Relaxed crystal structures

CsGeB3O7 (Pna21), relaxed in r2SCAN:
{"group": "Pna2_1", "cell": {"a": 9.58, "b": 9.855, "c": 7.018}, "sites": [["Cs", "4a", 0.0035, 0.1723, 0], ["Ge", "4a", 0.2275, 0.3891, 0.4876], ["B", "4a", 0.0411, 0.718, 0.9531], ["B", "4a", 0.1517, 0.5644, 0.1919], ["B", "4a", 0.1733, 0.509, 0.8612], ["O", "4a", 0.0744, 0.6741, 0.1477], ["O", "4a", 0.0932, 0.6159, 0.8129], ["O", "4a", 0.1043, 0.8507, 0.9147], ["O", "4a", 0.1095, 0.2625, 0.4307], ["O", "4a", 0.1856, 0.5459, 0.3802], ["O", "4a", 0.1997, 0.4767, 0.0523], ["O", "4a", 0.2356, 0.4222, 0.7346]]}
